Crystal record: MnRu5Al10 (I4mm)

This crystal was modelled from Fe3Al5 (P4/mmm; itself a constructed crystal) by replacing Fe by Mn, then replacing 83.3% of the Mn by Ru in an ordered pattern.

Structure relaxed by PBEsol in the program VASP. Also run on that structure: r2SCAN (VASP). Relaxed separately: the machine-learned potential PET-OMat-S.

Computing times, on virtual CPUs of a shared Intel Xeon server
Method | k-points | One run
PBEsol (VASP) | 7×7×7 | not given
r2SCAN (VASP) | 7×7×7 | not given
PET-OMat-S | n/a | under 1 s on 1 CPU
PBEsol+DMFT (w2dynamics) | 8×8×8 | 19 min on 16 CPUs
One run is the wall time to compute the 16-atom cell from scratch, at fixed geometry with those k-points, plus any analysis of its bands, orbitals and charges, which differs between methods. DMFT's k-points and times are for primitive cells, which can have fewer atoms, and one run covers its bands and all the iterations of its loop.

The formation energy's elemental references include antiferromagnetic fcc Mn. The spins were started parallel, and another order may lie lower.

{"space_group": "I4mm (No. 107)", "abc_angstrom": [4.358, 4.358, 22.71], "angles": [90, 90, 90], "sites": [["Al", "4b", 0, 0.5, 0.2499], ["Al", "4b", 0, 0.5, 0.1294], ["Al", "4b", 0, 0.5, 0.3704], ["Al", "2a", 0, 0, 0.0597], ["Al", "2a", 0, 0, 0.5595], ["Al", "2a", 0, 0, 0.4406], ["Al", "2a", 0, 0, 0.9406], ["Ru", "4b", 0, 0.5, 0.0001], ["Ru", "2a", 0, 0, 0.184], ["Ru", "2a", 0, 0, 0.686], ["Ru", "2a", 0, 0, 0.3165], ["Mn", "2a", 0, 0, 0.8136]]}

Method | Formation energy (eV/atom) | Spin moment per atom (μB) | Volume per atom (Å³) | Bulk modulus (GPa)
PBEsol | −0.589 | 0.10 | 13.48 | n/a
PET-OMat-S | −0.604 | n/a | 13.88 | 162
r2SCAN | n/a | 0.17 | n/a | n/a

It has no band gap in PBEsol, and the states at the Fermi level are mainly Mn d and Ru d. Dynamical mean-field theory (PBEsol+DMFT in w2dynamics; U = 6 eV and J = 0.76 eV on Mn d; U = 4.7 eV and J = 0.62 eV on Ru d) describes the paramagnet at 600 K. Such results depend on U and J. The paramagnet is a metal whose quasiparticles are damped, so its mass enhancement is rough. It has a mass enhancement of 2.8 and unscreened d moments of up to 1.9 μB.

At 0 K, PET-OMat-S finds a vibration that is very soft or unstable. Its PBEsol energy of mixing from Mn3Al5 and Ru3Al5 in the P4/mmm structure is +12 meV/atom.